Relaxed structures: P4/mmm TiAl(001) on Ia-3 Lu2O3(100)

13 cells of TiAl(001) on 1 of Lu2O3(100), with [2-30] along [001]; the film is strained by +1.2% and +1.2% in the plane and −1.3% along its normal. The learned potential PET-MAD placed the film on the substrate, for up to three pairs of terminations. DFT then relaxed up to 6 Å on each side of the interface, with the rest of the substrate held and the rest of the film rigid, and the same atoms of each slab alone.

The strained slab of P4/mmm TiAl(001) alone (39 Al and 39 Ti atoms), relaxed in r2SCAN+rVV10:
78
Lattice="10.2395 0 0 0 10.2395 0 0 0 23.04" pbc="T T F"
Ti 1.395 0.773 6.598
Ti 5.337 1.559 6.598
Ti 9.274 2.349 6.598
Ti 2.972 3.136 6.598
Ti 6.912 3.923 6.598
Ti 0.609 4.711 6.598
Ti 4.547 5.499 6.598
Ti 8.484 6.285 6.598
Ti 2.184 7.073 6.598
Ti 6.121 7.859 6.598
Ti 10.059 8.649 6.598
Ti 3.76 9.434 6.598
Ti 7.698 10.224 6.598
Al 9.666 0.379 8.501
Al 3.366 1.166 8.499
Al 7.304 1.954 8.501
Al 1.003 2.742 8.501
Al 4.941 3.529 8.5
Al 8.88 4.317 8.501
Al 2.578 5.104 8.501
Al 6.516 5.891 8.501
Al 0.214 6.68 8.501
Al 4.153 7.467 8.501
Al 8.091 8.255 8.501
Al 1.79 9.043 8.5
Al 5.729 9.83 8.5
Ti 1.397 0.772 10.512
Ti 5.335 1.56 10.512
Ti 9.273 2.347 10.512
Ti 2.972 3.135 10.512
Ti 6.91 3.922 10.512
Ti 0.609 4.711 10.512
Ti 4.547 5.498 10.512
Ti 8.485 6.286 10.512
Ti 2.184 7.074 10.512
Ti 6.122 7.861 10.512
Ti 10.06 8.649 10.512
Ti 3.759 9.437 10.512
Ti 7.697 10.224 10.512
Al 9.667 0.378 12.506
Al 3.366 1.166 12.506
Al 7.304 1.954 12.506
Al 1.003 2.741 12.506
Al 4.941 3.529 12.506
Al 8.879 4.316 12.506
Al 2.578 5.104 12.506
Al 6.516 5.892 12.506
Al 0.215 6.679 12.506
Al 4.153 7.467 12.506
Al 8.092 8.255 12.506
Al 1.79 9.042 12.506
Al 5.729 9.83 12.506
Ti 1.397 0.772 14.509
Ti 5.335 1.559 14.509
Ti 9.274 2.347 14.509
Ti 2.972 3.135 14.509
Ti 6.91 3.922 14.509
Ti 0.609 4.71 14.509
Ti 4.548 5.498 14.509
Ti 8.486 6.285 14.509
Ti 2.185 7.073 14.509
Ti 6.123 7.861 14.509
Ti 10.061 8.648 14.509
Ti 3.76 9.436 14.509
Ti 7.698 10.224 14.509
Al 9.666 0.38 16.389
Al 3.365 1.167 16.389
Al 7.303 1.955 16.389
Al 1.002 2.743 16.389
Al 4.941 3.53 16.389
Al 8.879 4.318 16.389
Al 2.578 5.106 16.389
Al 6.516 5.893 16.389
Al 0.215 6.681 16.389
Al 4.153 7.468 16.389
Al 8.091 8.256 16.389
Al 1.79 9.044 16.389
Al 5.728 9.831 16.389

The interface (39 Al, 64 Lu, 96 O and 39 Ti atoms), relaxed in r2SCAN+rVV10:
238
Lattice="10.2395 0 0 0 10.2395 0 0 0 48" pbc="T T F"
O 8.641 6.395 7.275
Lu 4.771 7.437 8.481
Lu 9.754 7.615 8.482
Lu 7.916 5.096 8.731
Lu 2.535 0.127 8.817
O 1.357 8.552 9.212
O 6.37 6.756 9.431
O 3.85 1.578 9.451
O 9.248 3.618 9.49
O 3.634 6.191 9.539
O 4.071 9.027 9.575
O 8.786 9.011 9.565
O 6.956 0.855 9.703
O 6.459 3.995 9.92
O 1.242 1.13 10.012
O 9.104 6.34 10.047
Lu 5.287 0.431 10.706
Lu 7.758 2.461 10.665
Lu 5.215 5.334 10.893
Lu 2.547 7.615 10.88
Lu 7.63 7.798 10.919
Lu 10.178 9.929 10.884
Lu 2.668 2.428 10.976
Lu 10.121 4.731 11.031
O 4.031 3.875 11.938
O 1.131 6.339 11.885
O 6.14 9.032 11.932
O 9.194 1.216 11.969
O 1.57 9.105 12.193
O 3.576 1.097 12.268
O 6.373 1.624 12.34
O 1.256 3.55 12.263
O 8.688 4.011 12.313
O 6.685 6.244 12.253
O 3.877 6.683 12.355
O 8.98 8.693 12.404
Lu 7.64 0.053 13.134
Lu 2.584 5.116 13.145
Lu 4.822 2.536 13.485
Lu 9.899 2.548 13.493
Lu 0.331 7.689 13.477
Lu 5.445 7.681 13.476
Lu 7.667 5.125 13.832
Lu 2.564 10.225 13.812
O 1.23 1.562 14.618
O 6.349 3.558 14.618
O 9.01 6.682 14.618
O 3.89 8.678 14.618
O 8.678 1.11 14.738
O 3.558 4.01 14.738
O 1.562 6.229 14.738
O 6.682 9.13 14.738
O 4.01 1.23 15.07
O 9.13 3.89 15.07
O 6.229 6.349 15.07
O 1.11 9.01 15.07
Lu 0 0.339 16.068
Lu 2.56 2.56 16.068
Lu 7.68 2.56 16.068
Lu 5.12 4.78 16.068
Lu 0 5.459 16.068
Lu 2.56 7.68 16.068
Lu 7.68 7.68 16.068
Lu 5.12 9.9 16.068
O 6.229 1.23 17.066
O 1.11 3.89 17.066
O 4.01 6.349 17.066
O 9.13 9.01 17.066
O 1.562 1.11 17.398
O 6.682 4.01 17.398
O 8.678 6.229 17.398
O 3.558 9.13 17.398
O 9.01 1.562 17.519
O 3.89 3.558 17.519
O 1.23 6.682 17.519
O 6.349 8.678 17.519
Lu 7.68 0 18.289
Lu 2.56 5.12 18.289
Lu 0.339 2.56 18.628
Lu 5.459 2.56 18.628
Lu 4.78 7.68 18.628
Lu 9.9 7.68 18.628
Lu 2.56 0 18.968
Lu 7.68 5.12 18.968
O 3.89 1.562 19.738
O 9.01 3.558 19.738
O 6.349 6.682 19.738
O 1.23 8.678 19.738
O 6.682 1.11 19.858
O 1.562 4.01 19.858
O 3.558 6.229 19.858
O 8.678 9.13 19.858
O 1.11 1.23 20.19
O 6.229 3.89 20.19
O 9.13 6.349 20.19
O 4.01 9.01 20.19
Lu 5.12 0.339 21.188
Lu 2.56 2.56 21.188
Lu 7.68 2.56 21.188
Lu 0 4.78 21.188
Lu 5.12 5.459 21.188
Lu 2.56 7.68 21.188
Lu 7.68 7.68 21.188
Lu 0 9.9 21.188
O 9.13 1.23 22.186
O 4.01 3.89 22.186
O 1.11 6.349 22.186
O 6.229 9.01 22.186
O 3.558 1.11 22.518
O 8.678 4.01 22.518
O 6.682 6.229 22.518
O 1.562 9.13 22.518
O 6.349 1.562 22.638
O 1.23 3.558 22.638
O 3.89 6.682 22.638
O 9.01 8.678 22.638
Lu 7.669 0.002 23.4
Lu 2.556 5.117 23.41
Lu 4.776 2.544 23.702
Lu 9.928 2.561 23.694
Lu 0.35 7.691 23.776
Lu 5.425 7.694 23.767
Lu 7.721 5.182 24.065
Lu 2.613 10.169 24.08
O 1.284 1.504 24.724
O 6.373 3.629 24.665
O 8.706 1.131 24.865
O 3.554 3.948 24.897
O 1.539 6.237 25.042
O 3.89 8.622 25.049
O 9.015 6.724 25.076
O 6.624 9.147 25.083
O 4.079 1.137 25.324
O 9.219 3.959 25.285
O 6.25 6.396 25.265
O 1.165 8.978 25.296
Lu 7.696 2.617 26.085
Lu 0.035 0.322 26.179
Lu 2.602 2.464 26.201
Lu 5.118 4.821 26.159
Lu 0.098 5.5 26.325
Lu 7.587 7.768 26.343
Lu 5.027 9.847 26.494
Lu 2.525 7.74 26.562
O 3.78 6.154 27.08
O 9.005 9.125 27.058
O 6.346 1.17 27.203
O 1.249 3.948 27.177
O 6.708 4.026 27.35
O 1.476 1.189 27.498
O 9.015 1.689 27.486
O 3.977 3.397 27.578
O 3.565 9.091 27.964
O 1.156 6.679 28.079
O 6.541 8.543 28.131
Lu 7.855 0.103 28.283
Lu 2.725 4.961 28.367
Lu 0.329 2.553 28.49
Lu 5.663 2.714 28.496
Ti 3.565 9.064 29.825
O 1.908 3.088 30.014
Ti 1.009 7.035 29.995
Ti 6.5 8.18 30.023
Ti 8.676 5.73 30.869
Ti 4.506 6.393 30.875
Ti 9.46 9.793 30.946
Ti 5.564 0.484 30.982
Ti 1.659 1.172 30.955
Ti 7.968 1.918 31.11
Ti 3.85 2.727 31.099
Ti 6.281 4.207 31.157
Ti 2.284 4.885 31.24
Ti 0.072 3.462 31.286
Al 9.045 7.776 32.739
Al 5.058 8.558 32.675
Al 6.679 6.325 32.764
Al 2.7 7.069 32.799
Al 1.208 9.313 32.77
Al 7.455 10.04 32.807
Al 3.535 0.635 32.869
Al 9.899 1.405 32.939
Al 0.343 5.568 32.898
Al 5.9 2.271 32.961
Al 8.256 3.911 32.955
Al 4.339 4.628 32.984
Al 1.994 2.951 33.1
Ti 5.503 0.223 34.8
Ti 8.655 5.912 34.817
Ti 4.727 6.671 34.806
Ti 9.408 9.675 34.798
Ti 1.573 1.002 34.904
Ti 7.869 1.836 34.867
Ti 3.954 2.634 34.918
Ti 10.214 3.458 34.871
Ti 6.315 4.279 34.866
Ti 2.347 5.079 34.861
Ti 0.8 7.435 34.899
Ti 7.06 8.168 34.915
Ti 3.131 8.932 34.886
Al 3.536 0.691 36.869
Al 9.837 1.478 36.869
Al 5.899 2.266 36.869
Al 1.961 3.054 36.869
Al 8.262 3.841 36.869
Al 4.324 4.629 36.869
Al 0.386 5.417 36.869
Al 6.687 6.204 36.869
Al 2.748 6.992 36.869
Al 9.05 7.779 36.869
Al 5.111 8.567 36.869
Al 1.173 9.355 36.869
Al 7.474 10.143 36.869
Ti 5.506 0.297 38.872
Ti 1.567 1.085 38.872
Ti 7.869 1.872 38.872
Ti 3.93 2.66 38.872
Ti 10.232 3.448 38.872
Ti 6.293 4.235 38.872
Ti 2.355 5.023 38.872
Ti 8.656 5.811 38.872
Ti 4.718 6.598 38.872
Ti 0.78 7.386 38.872
Ti 7.081 8.174 38.872
Ti 3.143 8.961 38.872
Ti 9.444 9.749 38.872
Al 3.536 0.689 40.752
Al 9.837 1.477 40.752
Al 5.899 2.265 40.752
Al 1.96 3.052 40.752
Al 8.262 3.84 40.752
Al 4.323 4.628 40.752
Al 0.385 5.415 40.752
Al 6.686 6.203 40.752
Al 2.748 6.991 40.752
Al 9.049 7.778 40.752
Al 5.111 8.566 40.752
Al 1.173 9.353 40.752
Al 7.474 10.141 40.752

The interface (39 Al, 64 Lu, 96 O and 39 Ti atoms), relaxed in r2SCAN+rVV10:
238
Lattice="10.2395 0 0 0 10.2395 0 0 0 48" pbc="T T F"
O 6.517 3.846 6.93
O 8.832 6.405 6.927
Lu 7.676 5.127 8.07
Lu 5.659 2.553 8.163
Lu 9.704 7.688 8.166
Lu 2.559 0.004 8.556
O 3.798 1.747 8.951
O 1.325 8.504 8.951
O 6.686 1.093 9.239
O 9.054 3.707 9.223
O 6.299 6.54 9.22
O 8.674 9.147 9.237
O 1.27 1.055 9.73
O 3.849 9.192 9.731
O 6.228 3.75 9.769
O 9.127 6.491 9.767
Lu 7.818 2.479 10.462
Lu 7.538 7.766 10.46
Lu 5.226 0.359 10.572
Lu 10.132 9.886 10.572
Lu 2.593 2.447 10.657
Lu 9.99 4.841 10.688
Lu 5.369 5.402 10.688
Lu 2.527 7.798 10.657
O 3.978 3.891 11.608
O 1.143 6.353 11.607
O 9.189 1.201 11.653
O 6.17 9.043 11.654
O 3.575 1.12 11.936
O 1.203 3.571 11.904
O 3.92 6.671 11.903
O 1.545 9.122 11.936
O 8.62 3.979 12.018
O 6.742 6.266 12.016
O 6.389 1.565 12.084
O 8.974 8.679 12.083
Lu 2.561 5.123 12.795
Lu 7.679 0.001 12.865
Lu 4.814 2.562 13.174
Lu 9.9 2.554 13.183
Lu 0.304 7.681 13.175
Lu 5.458 7.688 13.182
Lu 2.559 0 13.529
Lu 7.678 5.121 13.57
O 1.23 1.562 14.317
O 6.349 3.558 14.317
O 9.01 6.682 14.317
O 3.89 8.678 14.317
O 8.678 1.11 14.438
O 3.558 4.01 14.438
O 1.562 6.229 14.438
O 6.682 9.13 14.438
O 4.01 1.23 14.77
O 9.13 3.89 14.77
O 6.229 6.349 14.77
O 1.11 9.01 14.77
Lu 0 0.339 15.768
Lu 2.56 2.56 15.768
Lu 7.68 2.56 15.768
Lu 5.12 4.78 15.768
Lu 0 5.459 15.768
Lu 2.56 7.68 15.768
Lu 7.68 7.68 15.768
Lu 5.12 9.9 15.768
O 6.229 1.23 16.765
O 1.11 3.89 16.765
O 4.01 6.349 16.765
O 9.13 9.01 16.765
O 1.562 1.11 17.098
O 6.682 4.01 17.098
O 8.678 6.229 17.098
O 3.558 9.13 17.098
O 9.01 1.562 17.218
O 3.89 3.558 17.218
O 1.23 6.682 17.218
O 6.349 8.678 17.218
Lu 7.68 0 17.988
Lu 2.56 5.12 17.988
Lu 0.339 2.56 18.328
Lu 5.459 2.56 18.328
Lu 4.78 7.68 18.328
Lu 9.9 7.68 18.328
Lu 2.56 0 18.667
Lu 7.68 5.12 18.667
O 3.89 1.562 19.437
O 9.01 3.558 19.437
O 6.349 6.682 19.437
O 1.23 8.678 19.437
O 6.682 1.11 19.557
O 1.562 4.01 19.557
O 3.558 6.229 19.557
O 8.678 9.13 19.557
O 1.11 1.23 19.89
O 6.229 3.89 19.89
O 9.13 6.349 19.89
O 4.01 9.01 19.89
Lu 5.12 0.339 20.887
Lu 2.56 2.56 20.887
Lu 7.68 2.56 20.887
Lu 0 4.78 20.887
Lu 5.12 5.459 20.887
Lu 2.56 7.68 20.887
Lu 7.68 7.68 20.887
Lu 0 9.9 20.887
O 9.13 1.23 21.885
O 4.01 3.89 21.885
O 1.11 6.349 21.885
O 6.229 9.01 21.885
O 3.558 1.11 22.218
O 8.678 4.01 22.218
O 6.682 6.229 22.218
O 1.562 9.13 22.218
O 6.349 1.562 22.338
O 1.23 3.558 22.338
O 3.89 6.682 22.338
O 9.01 8.678 22.338
Lu 7.679 0 23.092
Lu 2.56 5.12 23.066
Lu 4.78 2.553 23.456
Lu 9.925 2.557 23.451
Lu 0.339 7.686 23.456
Lu 5.434 7.682 23.451
Lu 2.56 -0.001 23.787
Lu 7.679 5.119 23.847
O 1.245 1.559 24.55
O 3.528 4.006 24.625
O 1.59 6.231 24.624
O 3.874 8.678 24.551
O 8.693 1.111 24.656
O 6.333 3.576 24.72
O 9.024 6.661 24.72
O 6.665 9.127 24.656
O 4.031 1.225 24.979
O 9.131 3.885 25.014
O 6.226 6.353 25.014
O 1.088 9.012 24.978
Lu 4.934 4.812 25.948
Lu 0.184 5.424 25.947
Lu 0.045 0.317 26.041
Lu 7.739 2.418 25.962
Lu 7.618 7.819 25.962
Lu 5.073 9.919 26.043
Lu 2.633 2.486 26.088
Lu 2.485 7.751 26.088
O 6.423 1.083 26.885
O 8.934 9.153 26.885
O 1.127 3.839 27.025
O 3.989 6.395 27.026
O 1.534 1.137 27.322
O 3.89 3.667 27.347
O 1.228 6.568 27.346
O 3.583 9.098 27.324
O 9.046 1.646 27.477
O 6.311 8.589 27.478
Lu 7.679 10.238 28.137
Lu 2.558 5.116 28.181
Lu 0.488 2.411 28.489
Lu 4.629 7.822 28.49
O 1.701 3.88 29.812
O 3.41 6.348 29.813
Al 6.908 3.939 31.136
Al 8.438 6.284 31.139
Al 1.301 0.749 31.233
Al 5.351 1.533 31.191
Al 2.829 3.141 31.16
Al 0.622 4.616 31.182
Al 4.487 5.61 31.183
Al 2.28 7.084 31.161
Al 9.996 8.691 31.191
Al 3.808 9.475 31.235
Al 7.673 10.231 31.246
Al 9.233 2.256 31.255
Al 6.114 7.967 31.258
Ti 4.9 3.562 32.934
Ti 0.208 6.661 32.935
Ti 3.343 1.185 33.051
Ti 7.271 1.978 33.139
Ti 8.851 4.309 33.064
Ti 6.496 5.914 33.066
Ti 8.076 8.245 33.14
Ti 1.764 9.039 33.051
Ti 9.623 0.341 33.224
Ti 0.956 2.704 33.186
Ti 2.554 5.112 33.158
Ti 4.152 7.52 33.188
Ti 5.724 9.883 33.225
Al 1.386 0.758 35.148
Al 5.294 1.606 35.138
Al 2.966 3.137 35.131
Al 6.87 3.944 35.124
Al 0.571 4.73 35.13
Al 4.536 5.493 35.131
Al 8.477 6.279 35.124
Al 2.14 7.086 35.131
Al 10.053 8.617 35.138
Al 3.721 9.465 35.148
Al 9.234 2.367 35.152
Al 6.113 7.856 35.152
Al 7.674 10.231 35.163
Ti 9.642 0.386 37.117
Ti 3.341 1.173 37.117
Ti 7.279 1.961 37.117
Ti 0.978 2.748 37.117
Ti 4.916 3.536 37.117
Ti 8.855 4.324 37.117
Ti 2.554 5.112 37.117
Ti 6.492 5.899 37.117
Ti 0.191 6.687 37.117
Ti 4.129 7.474 37.117
Ti 8.067 8.262 37.117
Ti 1.766 9.05 37.117
Ti 5.704 9.837 37.117
Al 1.371 0.782 39.109
Al 5.309 1.57 39.109
Al 9.248 2.357 39.109
Al 2.946 3.145 39.109
Al 6.885 3.933 39.109
Al 0.583 4.72 39.109
Al 4.522 5.508 39.109
Al 8.46 6.296 39.109
Al 2.159 7.083 39.109
Al 6.097 7.871 39.109
Al 10.035 8.659 39.109
Al 3.734 9.446 39.109
Al 7.672 10.234 39.109
Ti 9.639 0.384 40.996
Ti 3.338 1.172 40.996
Ti 7.276 1.96 40.996
Ti 0.975 2.747 40.996
Ti 4.913 3.535 40.996
Ti 8.852 4.323 40.996
Ti 2.55 5.11 40.996
Ti 6.489 5.898 40.996
Ti 0.188 6.686 40.996
Ti 4.126 7.473 40.996
Ti 8.064 8.261 40.996
Ti 1.763 9.049 40.996
Ti 5.701 9.836 40.996

The strained slab of P4/mmm TiAl(001) alone (39 Al and 39 Ti atoms), relaxed in r2SCAN+rVV10:
78
Lattice="10.2395 0 0 0 10.2395 0 0 0 23.04" pbc="T T F"
Al 1.368 0.772 6.597
Al 5.306 1.56 6.597
Al 9.244 2.348 6.597
Al 2.943 3.135 6.597
Al 6.881 3.923 6.597
Al 0.58 4.711 6.597
Al 4.518 5.498 6.597
Al 8.457 6.286 6.597
Al 2.155 7.074 6.597
Al 6.094 7.861 6.597
Al 10.032 8.649 6.597
Al 3.731 9.437 6.597
Al 7.669 10.224 6.597
Ti 9.638 0.379 8.452
Ti 3.337 1.166 8.452
Ti 7.275 1.954 8.452
Ti 0.974 2.742 8.452
Ti 4.912 3.529 8.452
Ti 8.851 4.317 8.452
Ti 2.549 5.105 8.452
Ti 6.487 5.892 8.452
Ti 0.186 6.68 8.452
Ti 4.125 7.468 8.452
Ti 8.063 8.255 8.452
Ti 1.762 9.043 8.452
Ti 5.7 9.831 8.452
Al 1.368 0.772 10.508
Al 5.306 1.56 10.508
Al 9.244 2.348 10.508
Al 2.943 3.135 10.508
Al 6.881 3.923 10.508
Al 0.58 4.711 10.508
Al 4.518 5.498 10.508
Al 8.457 6.286 10.508
Al 2.155 7.074 10.508
Al 6.094 7.861 10.508
Al 10.032 8.649 10.508
Al 3.731 9.437 10.508
Al 7.669 10.224 10.508
Ti 9.638 0.379 12.508
Ti 3.337 1.166 12.508
Ti 7.275 1.954 12.508
Ti 0.974 2.742 12.508
Ti 4.912 3.529 12.508
Ti 8.851 4.317 12.508
Ti 2.549 5.105 12.508
Ti 6.488 5.892 12.508
Ti 0.186 6.68 12.508
Ti 4.125 7.468 12.508
Ti 8.063 8.255 12.508
Ti 1.762 9.043 12.508
Ti 5.7 9.831 12.508
Al 1.367 0.775 14.5
Al 5.305 1.563 14.5
Al 9.243 2.35 14.5
Al 2.942 3.138 14.5
Al 6.88 3.926 14.5
Al 0.579 4.713 14.5
Al 4.517 5.501 14.5
Al 8.456 6.289 14.5
Al 2.154 7.076 14.5
Al 6.093 7.864 14.5
Al 10.031 8.652 14.5
Al 3.73 9.439 14.5
Al 7.668 10.227 14.5
Ti 9.635 0.378 16.387
Ti 3.334 1.165 16.387
Ti 7.272 1.953 16.387
Ti 0.971 2.74 16.387
Ti 4.909 3.528 16.387
Ti 8.847 4.316 16.387
Ti 2.546 5.103 16.387
Ti 6.484 5.891 16.387
Ti 0.183 6.679 16.387
Ti 4.122 7.466 16.387
Ti 8.06 8.254 16.387
Ti 1.759 9.042 16.387
Ti 5.697 9.829 16.387
